Relaxed structures: SbI3 on PtSeTe

In the stack, the two sheets are strained by up to about 3% to share a cell.

The stack (I42Pt27Sb14Se27Te27), relaxed in r2SCAN+rVV10:
137
Lattice="19.7999 0 0 9.9 17.1472 0 0 0 24.1031" pbc="T T F"
Se 2.205 0.006 6.985
Se 8.796 0.003 6.99
Se 5.495 1.898 6.993
Se 12.109 1.902 6.987
Se 18.694 1.914 6.989
Se 8.797 3.808 6.985
Se 15.41 3.81 6.993
Se 21.996 3.816 6.992
Se 5.498 5.713 6.991
Se 12.101 5.718 6.987
Se 18.695 5.713 6.991
Se 8.797 7.628 6.99
Se 15.393 7.613 6.992
Se 22.007 7.62 6.99
Se 5.508 9.523 6.993
Se 12.098 9.533 6.992
Se 18.693 9.52 6.982
Se 8.795 11.435 6.993
Se 15.4 11.429 6.991
Se 22.005 11.431 6.984
Se 12.106 13.337 6.989
Se 18.697 13.346 6.985
Se 25.297 13.33 6.991
Se 8.798 15.234 6.985
Se 15.406 15.243 6.991
Se 21.998 15.247 6.992
Se 25.303 17.144 6.991
Pt 6.6 0 8.315
Pt 13.203 0 8.314
Pt 19.798 0.001 8.295
Pt 3.297 1.908 8.312
Pt 9.904 1.905 8.304
Pt 16.501 1.904 8.315
Pt 6.598 3.804 8.307
Pt 13.207 3.812 8.304
Pt 19.796 3.814 8.313
Pt 3.301 5.716 8.315
Pt 9.898 5.717 8.302
Pt 16.5 5.715 8.316
Pt 6.6 7.619 8.314
Pt 13.196 7.623 8.311
Pt 19.801 7.619 8.302
Pt 9.897 9.531 8.311
Pt 16.496 9.52 8.308
Pt 23.106 9.527 8.307
Pt 6.6 11.43 8.315
Pt 13.202 11.432 8.314
Pt 19.797 11.432 8.293
Pt 9.903 13.336 8.309
Pt 16.5 13.337 8.309
Pt 23.097 13.338 8.308
Pt 13.206 15.245 8.305
Pt 19.797 15.247 8.31
Pt 26.399 15.235 8.308
Te 4.396 0.008 9.744
Te 11.007 0.004 9.745
Te 7.71 1.903 9.74
Te 14.301 1.907 9.749
Te 20.889 1.904 9.736
Te 11.009 3.814 9.722
Te 7.697 5.704 9.735
Te 14.295 5.721 9.744
Te 20.901 5.72 9.747
Te 4.402 7.621 9.748
Te 10.99 7.625 9.736
Te 17.607 7.619 9.743
Te 7.698 9.523 9.75
Te 14.296 9.526 9.749
Te 20.9 9.531 9.718
Te 11.005 11.433 9.749
Te 17.599 11.422 9.727
Te 24.196 11.438 9.746
Te 7.706 13.333 9.743
Te 14.303 13.342 9.746
Te 20.889 13.335 9.729
Te 24.2 15.237 9.749
Te 11.004 15.252 9.723
Te 27.502 17.135 9.733
Te 4.4 3.81 9.751
Te 17.598 3.808 9.752
Te 17.598 15.239 9.75
I 13.516 0.112 13.54
I 2.256 1.841 13.547
I 14.977 4.287 13.544
I 19.182 5.006 13.54
I 3.55 5.904 13.539
I 16.279 8.359 13.543
I 24.84 9.905 13.54
I 9.207 10.807 13.541
I 13.554 11.633 13.545
I 26.277 14.103 13.547
I 14.866 15.691 13.548
I 19.205 16.54 13.547
I 17.694 1.023 13.554
I 6.438 2.563 13.553
I 10.614 3.448 13.568
I 7.901 6.756 13.551
I 12.122 7.455 13.552
I 20.622 9.183 13.581
I 17.768 12.374 13.572
I 21.957 13.256 13.57
I 10.685 14.797 13.565
Sb 4.553 0.992 15.328
Sb 8.796 1.798 15.332
Sb 17.28 3.435 15.329
Sb 21.523 4.256 15.325
Sb 10.208 5.887 15.339
Sb 14.455 6.703 15.326
Sb 22.941 8.334 15.331
Sb 7.38 9.154 15.326
Sb 15.862 10.783 15.326
Sb 20.108 11.603 15.34
Sb 8.798 13.231 15.333
Sb 13.043 14.052 15.331
Sb 21.527 15.686 15.323
Sb 25.765 16.498 15.328
I 6.898 0.231 17.099
I 11.103 0.946 17.094
I 15.456 1.784 17.096
I 19.629 2.682 17.094
I 4.033 3.392 17.093
I 8.385 4.234 17.093
I 12.554 5.132 17.092
I 16.763 5.847 17.099
I 21.115 6.679 17.093
I 5.485 7.58 17.095
I 9.693 8.293 17.094
I 14.042 9.132 17.093
I 18.212 10.032 17.094
I 22.421 10.741 17.095
I 6.967 11.581 17.098
I 11.137 12.479 17.095
I 15.345 13.192 17.095
I 19.701 14.03 17.096
I 23.87 14.934 17.093
I 28.073 15.643 17.092
I 12.626 16.477 17.093
